Relaxed structures from a DFT study of the gas-phase ligand exchange Ta(CH3)3Cl2 + AlH3 → TaH(CH3)3Cl + AlH2Cl

They can include metastable forms and fragments. Learned potentials proposed many of the starting structures.

A free molecule (3 C, 2 Cl, 9 H and 1 Ta atoms, singlet), relaxed in ωB97X-D3(BJ):
15
pbc="F F F"
Ta -0.003 -0.015 0.024
C 2.042 0.319 0.563
H 2.239 1.405 0.538
H 2.698 -0.153 -0.189
H 2.297 -0.07 1.559
C -1.481 1.468 0.474
H -1.597 2.222 -0.318
H -2.449 0.963 0.638
H -1.206 1.971 1.417
C -0.56 -1.794 -1.028
H -1.4 -1.555 -1.704
H 0.286 -2.121 -1.657
H -0.857 -2.617 -0.363
Cl 0.439 0.989 -2.028
Cl -0.447 -1.013 2.075

A free molecule (3 C, 1 Cl, 10 H and 1 Ta atoms, singlet), relaxed in ωB97X-D3(BJ):
15
pbc="F F F"
Ta 0.666 -0.232 0.067
C -0.115 -0.156 2.068
H 0.432 -0.906 2.67
H 0.094 0.845 2.49
H -1.19 -0.371 2.167
C -0.018 -1.001 -1.819
H 0.22 -0.263 -2.608
H -1.09 -1.247 -1.87
H 0.547 -1.927 -2.031
C -0.489 1.527 -0.344
H -0.266 2.304 0.408
H -0.223 1.922 -1.34
H -1.572 1.324 -0.326
Cl 2.951 0.017 0.068
H 0.053 -1.837 0.4

The products' complex (1 Al, 3 C, 2 Cl, 12 H and 1 Ta atoms, singlet), relaxed in ωB97X-D3(BJ):
19
pbc="F F F"
Ta 0.118 0.528 0.191
C -0.721 -0.231 2.002
H -1.345 0.574 2.428
H 0.077 -0.48 2.723
H -1.344 -1.129 1.856
C -0.16 -0.528 -1.723
H -0.341 0.206 -2.525
H -1.085 -1.123 -1.61
H 0.621 -1.217 -2.081
C -1.754 1.365 -0.462
H -2.532 0.612 -0.658
H -2.096 2.028 0.354
H -1.623 1.98 -1.366
Cl 1.053 2.561 0.726
Cl 3.482 -0.953 1.62
Al 2.309 -1.168 -0.126
H 1.888 0.396 -0.566
H 2.711 -2.164 -1.268
H 0.743 -1.257 0.485

An intermediate (1 Al, 3 C, 2 Cl, 12 H and 1 Ta atoms, singlet), relaxed in ωB97X-D3(BJ):
19
pbc="F F F"
Ta 0.215 0.59 -0.239
C -0.073 -0.589 -1.994
H -0.742 -1.457 -1.888
H -0.442 0.068 -2.798
H 0.928 -0.967 -2.283
C -0.537 0.25 1.771
H -1.469 -0.337 1.752
H 0.161 -0.241 2.464
H -0.775 1.249 2.18
C -1.797 1.299 -0.489
H -1.907 1.705 -1.508
H -2.522 0.48 -0.352
H -2.034 2.101 0.228
Cl 1.049 2.596 -1.027
Cl 2.531 0.578 0.979
Al 2.066 -1.604 0.912
H 0.626 -1.228 0.129
H 2.978 -2.301 -0.176
H 1.745 -2.193 2.339

The reactants' complex (1 Al, 3 C, 2 Cl, 12 H and 1 Ta atoms, singlet), relaxed in ωB97X-D3(BJ):
19
pbc="F F F"
Ta 0.608 0.664 0.244
C 1.788 -0.316 1.738
H 2.075 -1.337 1.44
H 2.704 0.297 1.829
H 1.299 -0.368 2.722
C -1.448 0.907 -0.958
H -2.324 1.463 -0.582
H -0.802 1.697 -1.382
H -1.733 0.299 -1.834
C 0.801 -0.767 -1.368
H 0.121 -1.63 -1.396
H 1.834 -1.137 -1.216
H 0.78 -0.266 -2.35
Cl -0.553 2.127 1.633
Cl 2.178 2.049 -0.722
Al -1.888 -0.688 0.329
H -2.97 -0.23 1.388
H -2.106 -1.995 -0.542
H -0.365 -0.77 1.028
